Relaxed structures: Pm-3m YMg(100) on P63/mmc SrAgP(10-10)

5 cells of YMg(100) on 2 of SrAgP(10-10), with [02-1] along [0001]; the film is strained by +3.4% and −3.0% in the plane and +0.1% along its normal. The learned potential PET-MAD placed the film on the substrate, for up to three pairs of terminations. DFT then relaxed up to 6 Å on each side of the interface, with the rest of the substrate held and the rest of the film rigid, and the same atoms of each slab alone.

The strained slab of Pm-3m YMg(100) alone (20 Mg and 20 Y atoms), relaxed in r2SCAN+rVV10:
40
Lattice="0 8.2512 0 -8.7879 0 0 0 0 26.88" pbc="T T F"
Y -5.688 0.424 6.88
Y -2.173 2.074 6.88
Y -7.446 3.724 6.88
Y -3.93 5.375 6.88
Y -0.415 7.025 6.88
Mg -8.325 1.249 8.672
Mg -4.809 2.899 8.672
Mg -1.294 4.549 8.672
Mg -6.567 6.199 8.672
Mg -3.052 7.85 8.672
Y -5.689 0.424 10.536
Y -2.173 2.074 10.536
Y -7.446 3.724 10.536
Y -3.931 5.375 10.536
Y -0.416 7.025 10.536
Mg -8.325 1.249 12.434
Mg -4.81 2.899 12.434
Mg -1.295 4.55 12.434
Mg -6.568 6.2 12.434
Mg -3.053 7.85 12.434
Y -5.689 0.424 14.336
Y -2.174 2.074 14.336
Y -7.446 3.724 14.336
Y -3.931 5.375 14.336
Y -0.416 7.025 14.336
Mg -8.322 1.248 16.208
Mg -4.807 2.898 16.208
Mg -1.292 4.549 16.208
Mg -6.565 6.199 16.208
Mg -3.05 7.849 16.208
Y -5.687 0.421 18.12
Y -2.172 2.072 18.12
Y -7.445 3.722 18.12
Y -3.93 5.372 18.12
Y -0.414 7.022 18.12
Mg -8.32 1.247 20.06
Mg -4.805 2.897 20.06
Mg -1.29 4.547 20.06
Mg -6.563 6.198 20.06
Mg -3.048 7.848 20.06

The interface (24 Ag, 20 Mg, 24 P, 24 Sr and 20 Y atoms), relaxed in r2SCAN+rVV10:
112
Lattice="0 8.2512 0 -8.7879 0 0 0 0 51.2" pbc="T T F"
Ag -6.59 6.186 6.536
Ag -2.196 6.186 6.536
P -8.787 6.184 7.518
P -4.393 6.184 7.518
Sr -6.587 0.007 8.849
Sr -2.193 0.007 8.849
Sr -6.59 4.12 8.847
Sr -2.197 4.12 8.847
P -4.394 2.064 9.948
P 0 2.064 9.948
Ag -4.396 6.186 10.049
Ag -0.002 6.186 10.049
Ag -6.589 2.063 11.311
Ag -2.195 2.063 11.311
P -6.593 6.192 11.311
P -2.199 6.192 11.311
Sr -4.394 0 12.576
Sr 0 0 12.576
Sr -4.394 4.126 12.576
Sr 0 4.126 12.576
P -6.591 2.063 13.844
P -2.197 2.063 13.844
Ag -6.591 6.188 13.844
Ag -2.197 6.188 13.844
Ag -4.394 2.063 15.113
Ag 0 2.063 15.113
P -4.394 6.188 15.113
P 0 6.188 15.113
Sr -6.591 0 16.381
Sr -2.197 0 16.381
Sr -6.591 4.126 16.381
Sr -2.197 4.126 16.381
P -4.394 2.063 17.649
P 0 2.063 17.649
Ag -4.394 6.188 17.649
Ag 0 6.188 17.649
Ag -6.591 2.063 18.918
Ag -2.197 2.063 18.918
P -6.591 6.188 18.918
P -2.197 6.188 18.918
Sr -4.394 0 20.186
Sr 0 0 20.186
Sr -4.394 4.126 20.186
Sr 0 4.126 20.186
P -6.591 2.063 21.455
P -2.197 2.063 21.455
Ag -6.591 6.188 21.455
Ag -2.197 6.188 21.455
Ag -4.394 2.063 22.723
Ag 0 2.063 22.723
P -4.394 6.188 22.723
P 0 6.188 22.723
Sr -6.591 0 23.992
Sr -2.197 0 23.992
Sr -6.591 4.126 23.992
Sr -2.197 4.126 23.992
P -8.784 2.068 25.252
P -4.405 2.061 25.253
Ag -8.783 6.152 25.263
Ag -4.402 6.228 25.262
Ag -6.595 2.066 26.494
Ag -2.201 2.06 26.457
P -6.593 6.192 26.603
P -2.199 6.194 26.588
Sr -4.389 4.179 27.693
Sr -0.011 8.205 27.697
Sr -4.345 0.012 27.868
Sr -0.07 4.125 27.869
P -2.208 2.084 28.932
P -6.609 2.057 28.997
Ag -8.684 1.54 30.43
Ag -4.548 2.605 30.429
Mg -6.127 0.393 31.19
Mg -7.099 3.712 31.186
Mg -3.993 5.28 31.438
Mg -2.249 1.953 31.48
Mg -0.493 7.094 31.457
Y -1.237 4.536 33.369
Y -6.64 6.168 33.414
Y -3.253 7.761 33.421
Y -8.403 1.234 33.492
Y -4.848 2.845 33.489
Mg -2.238 2.036 35.299
Mg -3.972 5.316 35.29
Mg -0.509 6.994 35.278
Mg -5.782 0.385 35.362
Mg -7.494 3.693 35.357
Y -8.393 1.21 37.167
Y -4.878 2.86 37.167
Y -1.363 4.51 37.167
Y -6.636 6.16 37.167
Y -3.12 7.811 37.167
Mg -5.757 0.384 39.069
Mg -2.242 2.035 39.069
Mg -7.514 3.685 39.069
Mg -3.999 5.335 39.069
Mg -0.484 6.985 39.069
Y -8.394 1.209 40.963
Y -4.879 2.859 40.963
Y -1.364 4.51 40.963
Y -6.636 6.16 40.963
Y -3.121 7.81 40.963
Mg -5.754 0.385 42.856
Mg -2.238 2.035 42.856
Mg -7.511 3.685 42.856
Mg -3.996 5.336 42.856
Mg -0.481 6.986 42.856
Y -8.391 1.207 44.683
Y -4.876 2.858 44.683
Y -1.361 4.508 44.683
Y -6.633 6.158 44.683
Y -3.118 7.808 44.683

The strained slab of Pm-3m YMg(100) alone (20 Mg and 20 Y atoms), relaxed in r2SCAN+rVV10:
40
Lattice="0 8.2512 0 -8.7879 0 0 0 0 26.88" pbc="T T F"
Mg -5.764 0.389 6.779
Mg -2.249 2.039 6.779
Mg -7.522 3.689 6.779
Mg -4.007 5.34 6.779
Mg -0.491 6.99 6.779
Y -8.401 1.214 8.776
Y -4.886 2.865 8.776
Y -1.371 4.515 8.776
Y -6.643 6.165 8.776
Y -3.128 7.815 8.776
Mg -5.765 0.39 10.679
Mg -2.25 2.04 10.679
Mg -7.523 3.69 10.679
Mg -4.008 5.34 10.679
Mg -0.492 6.99 10.679
Y -8.402 1.215 12.544
Y -4.887 2.865 12.544
Y -1.372 4.516 12.544
Y -6.645 6.166 12.544
Y -3.13 7.816 12.544
Mg -5.766 0.39 14.446
Mg -2.251 2.04 14.446
Mg -7.524 3.69 14.446
Mg -4.008 5.341 14.446
Mg -0.493 6.991 14.446
Y -8.403 1.214 16.34
Y -4.888 2.865 16.34
Y -1.373 4.515 16.34
Y -6.646 6.165 16.34
Y -3.13 7.815 16.34
Mg -5.763 0.39 18.233
Mg -2.248 2.041 18.233
Mg -7.521 3.691 18.233
Mg -4.005 5.341 18.233
Mg -0.49 6.991 18.233
Y -8.4 1.213 20.061
Y -4.885 2.863 20.061
Y -1.37 4.513 20.061
Y -6.643 6.164 20.061
Y -3.127 7.814 20.061
